Relaxed crystal structures

ScAlHf2N2 (P63/mmc), relaxed in r2SCAN:
{"group": "P6_3/mmc", "cell": {"a": 3.198, "c": 19.29}, "sites": [["Sc", "2a", 0, 0, 0], ["Al", "2b", 0, 0, 0.25], ["Hf", "4f", "1/3", "2/3", 0.1315], ["N", "4f", "1/3", "2/3", 0.5688]]}

YHf2N2 (R-3m), relaxed in r2SCAN:
{"group": "R-3m", "cell": {"a": 3.304, "c": 23.982}, "sites": [["Y", "3a", 0, 0, 0], ["Hf", "6c", 0, 0, 0.2214], ["N", "6c", 0, 0, 0.3966]]}

LuHf2N2 (R-3m), relaxed in r2SCAN:
{"group": "R-3m", "cell": {"a": 3.267, "c": 23.614}, "sites": [["Lu", "3a", 0, 0, 0], ["Hf", "6c", 0, 0, 0.2215], ["N", "6c", 0, 0, 0.3931]]}

CaHf2N2 (R-3m), relaxed in r2SCAN:
{"group": "R-3m", "cell": {"a": 3.298, "c": 24.373}, "sites": [["Ca", "3a", 0, 0, 0], ["Hf", "6c", 0, 0, 0.2223], ["N", "6c", 0, 0, 0.4005]]}

ThHf2N2 (R-3m), relaxed in r2SCAN:
{"group": "R-3m", "cell": {"a": 3.335, "c": 25.197}, "sites": [["Th", "3a", 0, 0, 0], ["Hf", "6c", 0, 0, 0.2196], ["N", "6c", 0, 0, 0.4034]]}

CdScHf2N2 (P63/mmc), relaxed in r2SCAN:
{"group": "P6_3/mmc", "cell": {"a": 3.24, "c": 19.785}, "sites": [["Sc", "2a", 0, 0, 0], ["Cd", "2b", 0, 0, 0.25], ["Hf", "4f", "1/3", "2/3", 0.1254], ["N", "4f", "1/3", "2/3", 0.5682]]}

CdScHf2N2 (P63/mmc), relaxed in LDA:
{"group": "P6_3/mmc", "cell": {"a": 3.196, "c": 19.358}, "sites": [["Sc", "2a", 0, 0, 0], ["Cd", "2b", 0, 0, 0.25], ["Hf", "4f", "1/3", "2/3", 0.1256], ["N", "4f", "1/3", "2/3", 0.5685]]}

AuScHf2N2 (P63/mmc), relaxed in LDA:
{"group": "P6_3/mmc", "cell": {"a": 3.186, "c": 18.73}, "sites": [["Sc", "2a", 0, 0, 0], ["Au", "2b", 0, 0, 0.25], ["Hf", "4f", "1/3", "2/3", 0.1326], ["N", "4f", "1/3", "2/3", 0.5703]]}

HgScHf2N2 (P63/mmc), relaxed in r2SCAN:
{"group": "P6_3/mmc", "cell": {"a": 3.253, "c": 19.426}, "sites": [["Sc", "2a", 0, 0, 0], ["Hg", "2b", 0, 0, 0.25], ["Hf", "4f", "1/3", "2/3", 0.1274], ["N", "4f", "1/3", "2/3", 0.5695]]}

HgSc2Hf2N3 (P63/mmc), relaxed in LDA:
{"group": "P6_3/mmc", "cell": {"a": 3.174, "c": 24.4}, "sites": [["Sc", "4f", "1/3", "2/3", 0.0507], ["Hf", "4e", 0, 0, 0.1536], ["Hg", "2c", "1/3", "2/3", 0.25], ["N", "2a", 0, 0, 0], ["N", "4f", "1/3", "2/3", 0.6064]]}

HgScHf2N2 (P-3m1), relaxed in r2SCAN:
{"group": "P-3m1", "cell": {"a": 3.246, "c": 9.735}, "sites": [["Sc", "1a", 0, 0, 0], ["Hg", "1b", 0, 0, 0.5], ["Hf", "2d", "1/3", "2/3", 0.2559], ["N", "2d", "1/3", "2/3", 0.8623]]}

LuHgHf2N2 (P63/mmc), relaxed in r2SCAN:
{"group": "P6_3/mmc", "cell": {"a": 3.295, "c": 19.659}, "sites": [["Lu", "2a", 0, 0, 0], ["Hg", "2b", 0, 0, 0.25], ["Hf", "4f", "1/3", "2/3", 0.1302], ["N", "4f", "1/3", "2/3", 0.5733]]}

YHf3N2 (P63/mmc), relaxed in LDA:
{"group": "P6_3/mmc", "cell": {"a": 3.212, "c": 20.844}, "sites": [["Y", "2a", 0, 0, 0], ["Hf", "2b", 0, 0, 0.25], ["Hf", "4f", "1/3", "2/3", 0.1288], ["N", "4f", "1/3", "2/3", 0.5721]]}

TlScHf2N2 (P63/mmc), relaxed in LDA:
{"group": "P6_3/mmc", "cell": {"a": 3.22, "c": 19.305}, "sites": [["Sc", "2a", 0, 0, 0], ["Tl", "2b", 0, 0, 0.25], ["Hf", "4f", "1/3", "2/3", 0.125], ["N", "4f", "1/3", "2/3", 0.5679]]}

YHgHf2N2 (P63/mmc), relaxed in r2SCAN:
{"group": "P6_3/mmc", "cell": {"a": 3.329, "c": 19.882}, "sites": [["Y", "2a", 0, 0, 0], ["Hg", "2b", 0, 0, 0.25], ["Hf", "4f", "1/3", "2/3", 0.132], ["N", "4f", "1/3", "2/3", 0.5785]]}
